Relaxed crystal structures

Ca3Pt2 (R-3), relaxed in r2SCAN:
{"group": "R-3", "cell": {"a": 8.781, "c": 16.85}, "sites": [["Ca", "3a", 0, 0, 0], ["Ca", "6c", 0, 0, 0.2003], ["Ca", "18f", 0.0796, 0.4044, 0.0726], ["Pt", "18f", 0.0543, 0.3137, 0.8999]]}

Ca5Pt2Bi (I4/mcm), relaxed in PBE:
{"group": "I4/mcm", "cell": {"a": 7.888, "c": 14.742}, "sites": [["Ca", "4c", 0, 0, 0], ["Ca", "16l", 0.1691, 0.6691, 0.131], ["Pt", "8h", 0.3739, 0.8739, 0], ["Bi", "4a", 0, 0, 0.25]]}

Ca5Pt2Sn (I4/mcm), relaxed in r2SCAN:
{"group": "I4/mcm", "cell": {"a": 7.814, "c": 14.475}, "sites": [["Ca", "4c", 0, 0, 0], ["Ca", "16l", 0.1718, 0.6718, 0.1336], ["Pt", "8h", 0.3757, 0.8757, 0], ["Sn", "4a", 0, 0, 0.25]]}

Ca5Pt2As (Cmcm), relaxed in r2SCAN:
{"group": "Cmcm", "cell": {"a": 14.636, "b": 8.533, "c": 6.541}, "sites": [["Ca", "8e", 0.3335, 0, 0], ["Ca", "4c", 0, 0.2638, 0.25], ["Ca", "8g", 0.132, 0.8705, 0.25], ["As", "4c", 0, 0.6166, 0.25], ["Pt", "8g", 0.3053, 0.6974, 0.25]]}

Ca8H (Fm-3m), relaxed in r2SCAN:
{"group": "Fm-3m", "cell": {"a": 11.001}, "sites": [["H", "4a", 0, 0, 0], ["Ca", "24e", 0.2454, 0, 0], ["Ca", "8c", 0.25, 0.25, 0.25]]}

Ca2YPt (Pnma), relaxed in PBE:
{"group": "Pnma", "cell": {"a": 7.565, "b": 9.645, "c": 6.569}, "sites": [["Y", "4c", 0.0415, 0.25, 0.8515], ["Ca", "8d", 0.1744, 0.0653, 0.3344], ["Pt", "4c", 0.875, 0.25, 0.4717]]}

Ca2LaPt (Pnma), relaxed in PBE:
{"group": "Pnma", "cell": {"a": 7.687, "b": 9.934, "c": 6.633}, "sites": [["La", "4c", 0.0439, 0.25, 0.8549], ["Ca", "8d", 0.1733, 0.0673, 0.336], ["Pt", "4c", 0.8776, 0.25, 0.4582]]}

Ca5Pt2As (I4/mcm), relaxed in r2SCAN:
{"group": "I4/mcm", "cell": {"a": 7.65, "c": 14.15}, "sites": [["Ca", "4c", 0, 0, 0], ["Ca", "16l", 0.1737, 0.6737, 0.1401], ["Pt", "8h", 0.3767, 0.8767, 0], ["As", "4a", 0, 0, 0.25]]}

Ca5YPt2 (P-1), relaxed in r2SCAN:
{"group": "P-1", "cell": {"a": 7.536, "b": 9.828, "c": 6.676, "alpha": 87.29, "beta": 88.86, "gamma": 90.68}, "sites": [["Y", "2i", 0.1685, 0.0588, 0.3312], ["Ca", "2i", 0.3281, 0.9419, 0.8341], ["Ca", "2i", 0.8371, 0.5858, 0.6781], ["Ca", "2i", 0.668, 0.4189, 0.1742], ["Ca", "2i", 0.0456, 0.25, 0.8462], ["Ca", "2i", 0.4569, 0.7429, 0.3456], ["Pt", "2i", 0.8801, 0.2071, 0.4599], ["Pt", "2i", 0.6265, 0.7689, 0.9446]]}

Ca2YPt (P21/c), relaxed in r2SCAN:
{"group": "P2_1/c", "cell": {"a": 10, "b": 6.658, "c": 7.426, "beta": 90.61}, "sites": [["Y", "4e", 0.0522, 0.3305, 0.1727], ["Ca", "4e", 0.5904, 0.6783, 0.8324], ["Ca", "4e", 0.2532, 0.8473, 0.044], ["Pt", "4e", 0.2048, 0.4497, 0.8816]]}
